Relaxed structures: Al0.375Ga0.625N/In0.25Ga0.75N on In0.125Ga0.875N(0001)

Each layer is strained to the substrate's lattice, and an alloy is one quasirandom cell.

Bulk Al0.375Ga0.625N, strained in its (0001) plane (6 Al, 10 Ga and 16 N atoms), relaxed in r2SCAN+rVV10:
32
Lattice="6.454 0 0 -3.227 5.5893 0 0 0 10.0976" pbc="T T T"
N 4.88 0.948 0.617
N 1.574 0.951 0.626
N 3.224 3.732 0.595
N 0.002 3.686 0.665
Al -0.002 1.86 1.23
Ga 3.229 1.865 1.207
Ga -1.617 4.658 1.23
Ga 1.616 4.66 1.232
N -0.004 1.904 3.139
N 3.23 1.865 3.162
N -1.581 4.635 3.194
N 1.579 4.638 3.188
Ga 1.609 0.936 3.752
Ga 4.844 0.932 3.764
Al 0.002 3.721 3.764
Ga 3.224 3.727 3.775
N 1.615 0.935 5.704
N 4.84 0.892 5.726
N 0.037 3.744 5.677
N 3.192 3.743 5.735
Ga -0.001 1.866 6.301
Ga 3.228 1.861 6.32
Ga -1.608 4.657 6.299
Al 1.609 4.657 6.301
N 1.645 4.68 8.207
N 0.001 1.823 8.256
N 3.227 1.86 8.29
N -1.644 4.68 8.261
Al 1.61 0.932 8.823
Al 4.844 0.927 8.812
Ga 0.005 3.726 8.814
Al 3.222 3.731 8.798

A superlattice of the two layers (8 Al, 34 Ga, 6 In and 48 N atoms), relaxed in r2SCAN:
96
Lattice="6.454 0 0 -3.227 5.5893 0 0 0 31.2416" pbc="T T T"
N 1.576 0.938 0.615
N 4.866 0.938 0.607
N 3.221 3.727 0.554
N -0.006 3.684 0.762
Al -0.008 1.846 1.236
Ga 3.223 1.862 1.198
Ga 1.621 4.656 1.247
Ga -1.633 4.654 1.252
N -0.006 1.887 3.137
N 3.227 1.863 3.152
N -1.593 4.632 3.201
N 1.586 4.635 3.193
Ga 1.607 0.931 3.762
Ga 4.841 0.928 3.775
Al 0.001 3.713 3.755
Ga 3.221 3.72 3.793
N 1.616 0.933 5.703
N 4.838 0.891 5.725
N 0.038 3.741 5.665
N 3.192 3.74 5.741
Ga 0 1.866 6.305
Ga 3.228 1.857 6.331
Ga -1.604 4.655 6.304
Al 1.607 4.655 6.304
N 1.645 4.68 8.202
N 0.003 1.824 8.252
N 3.229 1.859 8.289
N -1.64 4.681 8.257
Al 1.611 0.934 8.828
Al 4.849 0.927 8.817
Ga 0.008 3.725 8.823
Al 3.224 3.733 8.796
N 1.575 0.956 10.719
N 4.887 0.953 10.711
N 3.228 3.737 10.678
N 0.007 3.688 10.765
Al 0.003 1.864 11.343
Ga 3.233 1.873 11.299
Ga -1.618 4.661 11.327
Ga 1.626 4.663 11.332
N 3.235 1.88 13.239
N 0.004 1.911 13.254
N -1.582 4.639 13.276
N 1.594 4.641 13.279
Ga 1.636 0.934 13.848
Ga 4.831 0.934 13.858
Al 0.007 3.747 13.857
Ga 3.233 3.728 13.892
N 0.009 3.848 15.745
N 1.725 0.893 15.779
N 4.746 0.893 15.795
N 3.233 3.724 15.858
Ga -1.599 4.679 16.441
In 0.013 1.873 16.467
Ga 3.23 1.857 16.499
Ga 1.616 4.675 16.455
N -1.684 4.727 18.392
N 1.698 4.716 18.42
N 3.227 1.859 18.499
N 0.019 1.777 18.571
Ga 4.86 0.931 19.132
Ga 3.248 3.754 19.07
Ga 1.608 0.912 19.165
In -0.009 3.758 19.215
N 3.341 3.791 21.019
N 4.941 0.977 21.073
N 1.527 0.866 21.15
N -0.087 3.673 21.341
In 3.234 1.877 21.847
Ga -0.004 1.832 21.876
Ga -1.638 4.658 21.88
In 1.663 4.662 21.914
N -0.013 1.842 23.893
N -1.646 4.649 23.871
N 3.22 1.871 23.988
N 1.62 4.648 24.041
Ga 1.612 0.912 24.535
Ga -0.029 3.726 24.533
Ga 4.821 0.928 24.58
Ga 3.233 3.719 24.616
N 1.703 0.873 26.479
N 4.733 0.886 26.511
N -0.022 3.83 26.499
N 3.224 3.713 26.575
In -0.001 1.849 27.201
Ga 3.214 1.844 27.203
Ga -1.629 4.671 27.178
Ga 1.604 4.667 27.159
N -1.715 4.722 29.132
N 1.697 4.718 29.121
N 3.215 1.855 29.202
N -0.008 1.757 29.308
Ga 3.217 3.737 29.811
Ga 1.607 0.919 29.883
Ga 4.827 0.917 29.872
In -0.008 3.758 29.886

A superlattice of the two layers (8 Al, 33 Ga, 7 In and 48 N atoms), relaxed in r2SCAN:
96
Lattice="6.454 0 0 -3.227 5.5893 0 0 0 31.2416" pbc="T T T"
N -0.014 1.881 0.616
N -1.602 4.625 0.625
N 3.223 1.858 0.736
N 1.577 4.628 0.783
Ga 1.591 0.914 1.257
Ga 4.844 0.928 1.308
Al -0.021 3.707 1.255
Ga 3.23 3.721 1.32
N 1.601 0.919 3.202
N 0.016 3.731 3.167
N 4.836 0.888 3.25
N 3.191 3.736 3.26
Ga 3.217 1.849 3.831
Ga -0.006 1.859 3.817
Ga -1.613 4.648 3.822
Al 1.597 4.645 3.802
N 1.637 4.671 5.7
N -0.001 1.819 5.758
N 3.22 1.853 5.789
N -1.647 4.676 5.767
Al 1.606 0.928 6.332
Al 4.84 0.919 6.31
Ga 0.002 3.721 6.323
Al 3.216 3.726 6.299
N 1.572 0.949 8.218
N 4.88 0.946 8.2
N 3.223 3.731 8.182
N 0.001 3.684 8.258
Al -0.004 1.859 8.824
Ga 3.23 1.864 8.795
Ga -1.618 4.655 8.826
Ga 1.616 4.659 8.827
N -0.003 1.907 10.721
N 3.234 1.868 10.735
N -1.578 4.636 10.776
N 1.582 4.641 10.771
Ga 1.615 0.941 11.33
Ga 4.844 0.936 11.351
Al 0.006 3.723 11.352
Ga 3.227 3.725 11.361
N 1.627 0.943 13.264
N 4.84 0.901 13.298
N 0.045 3.749 13.257
N 3.198 3.741 13.305
Ga 0.011 1.86 13.866
Ga 3.229 1.863 13.915
Ga -1.609 4.671 13.86
Al 1.625 4.666 13.873
N 0.017 1.771 15.79
N -1.684 4.722 15.786
N 1.699 4.711 15.756
N 3.225 1.861 15.884
Ga 4.874 0.931 16.446
Ga 3.242 3.757 16.434
Ga 1.591 0.921 16.491
In 0.001 3.727 16.527
N 4.959 0.993 18.381
N 3.338 3.799 18.365
N 1.52 0.882 18.468
N -0.081 3.679 18.651
Ga 0 1.846 19.206
In 3.24 1.877 19.154
Ga -1.633 4.668 19.187
In 1.659 4.68 19.227
N -0.005 1.854 21.209
N -1.635 4.661 21.173
N 3.232 1.879 21.292
N 1.63 4.661 21.348
Ga 1.624 0.922 21.836
Ga -0.018 3.741 21.834
Ga 4.829 0.938 21.892
Ga 3.242 3.728 21.914
N 1.715 0.882 23.77
N 4.743 0.895 23.819
N -0.01 3.842 23.789
N 3.233 3.721 23.871
In 0.014 1.864 24.483
Ga 3.22 1.852 24.5
Ga -1.614 4.68 24.462
Ga 1.611 4.672 24.457
N -1.695 4.729 26.402
N 1.695 4.714 26.419
N 3.217 1.857 26.499
N 0.015 1.773 26.58
Ga 4.853 0.929 27.126
Ga 3.24 3.751 27.075
Ga 1.602 0.911 27.172
In -0.014 3.757 27.201
N 3.337 3.788 29.022
N 1.524 0.861 29.149
N 4.936 0.975 29.062
N -0.09 3.672 29.317
In 3.231 1.87 29.838
Ga -0.008 1.834 29.854
Ga -1.635 4.652 29.872
In 1.653 4.661 29.898
